Relaxed crystal structures

Ba2LaRuNb4O15 (P4/mbm), relaxed in r2SCAN:
{"group": "P4/mbm", "cell": {"a": 12.59, "c": 3.95}, "sites": [["La", "2a", 0, 0, 0], ["Ba", "4g", 0.1569, 0.6569, 0], ["Ru", "2c", 0, 0.5, 0.5], ["Nb", "8j", 0.079, 0.2149, 0.5], ["O", "2d", 0, 0.5, 0], ["O", "4h", 0.2697, 0.7697, 0.5], ["O", "8i", 0.0851, 0.1933, 0], ["O", "8j", -0.0046, 0.6589, 0.5], ["O", "8j", 0.056, 0.8648, 0.5]]}

Ba5LaRu2Nb8O30 (P4/m), relaxed in r2SCAN:
{"group": "P4/m", "cell": {"a": 12.639, "c": 3.929}, "sites": [["La", "1a", 0, 0, 0], ["Ba", "1c", 0.5, 0.5, 0], ["Ba", "4j", 0.1661, 0.6609, 0], ["Ru", "2f", 0, 0.5, 0.5], ["Nb", "4k", 0.0754, 0.2161, 0.5], ["Nb", "4k", 0.4238, 0.7163, 0.5], ["O", "2e", 0, 0.5, 0], ["O", "4k", 0.271, 0.7778, 0.5], ["O", "4j", 0.0788, 0.1948, 0], ["O", "4j", 0.4091, 0.7027, 0], ["O", "4k", 0.0048, 0.6595, 0.5], ["O", "4k", 0.5046, 0.1563, 0.5], ["O", "4k", 0.0594, 0.8666, 0.5], ["O", "4k", 0.4398, 0.3556, 0.5]]}

Ba3RuNb4O14F (P4bm), relaxed in r2SCAN:
{"group": "P4bm", "cell": {"a": 12.577, "c": 4.045}, "sites": [["Ba", "2a", 0, 0, 0.015], ["Ba", "4c", 0.1711, 0.6711, 0.0141], ["Ru", "2b", 0, 0.5, 0.501], ["Nb", "8d", 0.0734, 0.2165, 0.5295], ["F", "2b", 0, 0.5, 0.0012], ["O", "4c", 0.2788, 0.7788, 0.498], ["O", "8d", 0.0832, 0.2051, 0.9978], ["O", "8d", 0.0042, 0.6561, 0.5033], ["O", "8d", 0.0644, 0.858, 0.4997]]}

LiBa6Ru2Nb8O30 (Amm2), relaxed in r2SCAN:
{"group": "Amm2", "cell": {"a": 3.945, "b": 17.92, "c": 17.985}, "sites": [["Ba", "4d", 0, 0.248, 0.75], ["Ba", "4d", 0, 0.1674, 0.0065], ["Ba", "2a", 0, 0, 0.6682], ["Ba", "2a", 0, 0, 0.3348], ["Li", "2a", 0, 0, 0.1171], ["Ru", "2b", 0.5, 0, 0.0009], ["Ru", "2b", 0.5, 0, 0.4971], ["Nb", "4e", 0.5, 0.1037, 0.8234], ["Nb", "4e", 0.5, 0.3194, 0.8978], ["Nb", "4e", 0.5, 0.3922, 0.6826], ["Nb", "4e", 0.5, 0.1764, 0.6056], ["O", "2a", 0, 0, 0.0047], ["O", "2a", 0, 0, 0.4968], ["O", "4e", 0.5, 0.2765, -0.0033], ["O", "2b", 0.5, 0, 0.2208], ["O", "2b", 0.5, 0, 0.7768], ["O", "4d", 0, 0.1054, 0.8088], ["O", "4d", 0, 0.3108, 0.89], ["O", "4d", 0, 0.4, 0.684], ["O", "4d", 0, 0.1904, 0.6029], ["O", "4e", 0.5, 0.0795, 0.923], ["O", "4e", 0.5, 0.4217, 0.9172], ["O", "4e", 0.5, 0.4229, 0.58], ["O", "4e", 0.5, 0.0774, 0.5757], ["O", "4e", 0.5, 0.2104, 0.8493], ["O", "4e", 0.5, 0.3526, 0.7854], ["O", "4e", 0.5, 0.2894, 0.6445], ["O", "4e", 0.5, 0.1461, 0.7077]]}

LiBa3RuNb4O15 (Pmc21), relaxed in r2SCAN:
{"group": "Pmc2_1", "cell": {"a": 3.989, "b": 12.674, "c": 12.67}, "sites": [["Ba", "2a", 0, 0.7533, 0], ["Ba", "2a", 0, 0.9164, 0.6609], ["Ba", "2a", 0, 0.5877, 0.3366], ["Li", "2a", 0, 0.6358, 0.6153], ["Ru", "2b", 0.5, 0.748, 0.4981], ["Nb", "2b", 0.5, 0.8286, 0.217], ["Nb", "2b", 0.5, 0.5397, 0.0783], ["Nb", "2b", 0.5, 0.6756, 0.7883], ["Nb", "2b", 0.5, 0.9684, 0.9247], ["O", "2a", 0, 0.741, 0.505], ["O", "2b", 0.5, 0.522, 0.7231], ["O", "2b", 0.5, 0.9758, 0.2702], ["O", "2a", 0, 0.8336, 0.2013], ["O", "2a", 0, 0.5394, 0.0844], ["O", "2a", 0, 0.6611, 0.7847], ["O", "2a", 0, 0.955, 0.9128], ["O", "2b", 0.5, 0.7515, 0.3407], ["O", "2b", 0.5, 0.4099, 1.0045], ["O", "2b", 0.5, 0.7414, 0.6548], ["O", "2b", 0.5, 0.0956, -0.0048], ["O", "2b", 0.5, 0.6883, 0.1377], ["O", "2b", 0.5, 0.6095, 0.9346], ["O", "2b", 0.5, 0.8119, 0.8548], ["O", "2b", 0.5, 0.8936, 0.059]]}

LiBa3RuNb4O15 (Cm), relaxed in r2SCAN:
{"group": "Cm", "cell": {"a": 17.285, "b": 3.997, "c": 9.501, "beta": 104.89}, "sites": [["Ba", "2a", 0.369, 0, 0.018], ["Ba", "2a", 0.6251, 0, 0.9696], ["Ba", "2a", 0.4991, 0, 0.5058], ["Nb", "2a", 0.0511, 0, 0.223], ["Nb", "2a", 0.9408, 0, 0.769], ["Nb", "2a", 0.8276, 0, 0.3158], ["Nb", "2a", 0.1658, 0, 0.6928], ["Ru", "2a", 0.2031, 0, 0.3845], ["Li", "2a", 0.7782, 0, 0.6183], ["O", "2a", 0.5377, 0, 0.2276], ["O", "2a", 0.4592, 0, 0.7921], ["O", "2a", 0.097, 0, 0.4452], ["O", "2a", 0.8939, 0, 0.5667], ["O", "2a", 0.1501, 0, 0.1675], ["O", "2a", 0.8468, 0, 0.8233], ["O", "2a", 0.6572, 0, 0.6727], ["O", "2a", 0.323, 0, 0.346], ["O", "2a", 0.7232, 0, 0.3882], ["O", "2a", 0.2531, 0, 0.5977], ["O", "2a", 0.7829, 0, 0.1244], ["O", "2a", 0.2137, 0, 0.8849], ["O", "2a", 0.9344, 0, 0.2921], ["O", "2a", 0.0558, 0, 0.7237], ["O", "2a", -0.0043, 0, 0.0149]]}

LiBa3RuNb4O15 (P-1), relaxed in r2SCAN:
{"group": "P-1", "cell": {"a": 8.811, "b": 8.139, "c": 9.276, "alpha": 89.96, "beta": 103.73, "gamma": 77.33}, "sites": [["Ba", "2i", 0.2342, 0.8084, 0.5217], ["Ba", "2i", 0.2323, 0.3154, 0.5158], ["Ba", "2i", 0.5025, 0.2533, 0.0005], ["Nb", "2i", 0.5907, 0.9678, 0.7211], ["Nb", "2i", 0.6027, 0.4631, 0.7234], ["Nb", "2i", 0.8472, 0.9206, 0.1744], ["Nb", "2i", 0.8359, 0.4345, 0.1811], ["Ru", "2i", 0.9499, 0.9046, 0.8969], ["Li", "2i", 0.9147, 0.4133, 0.8876], ["O", "2i", 0.5764, 0.7396, 0.7119], ["O", "2i", 0.5725, 0.2343, 0.7139], ["O", "2i", 0.7191, 0.949, 0.9371], ["O", "2i", 0.6959, 0.4581, 0.9369], ["O", "2i", 0.8075, 0.9308, 0.6874], ["O", "2i", 0.7978, 0.4333, 0.6785], ["O", "2i", 0.1729, 0.8311, 0.8441], ["O", "2i", 0.1735, 0.3285, 0.8377], ["O", "2i", 0.0621, 0.8439, 0.1161], ["O", "2i", 0.0247, 0.3499, 0.1059], ["O", "2i", 0.9225, 0.8998, 0.3731], ["O", "2i", 0.9254, 0.3964, 0.3796], ["O", "2i", 0.6114, 0.9716, 0.2088], ["O", "2i", 0.6211, 0.4578, 0.2189], ["O", "1f", 0.5, 0, 0.5], ["O", "1h", 0.5, 0.5, 0.5]]}
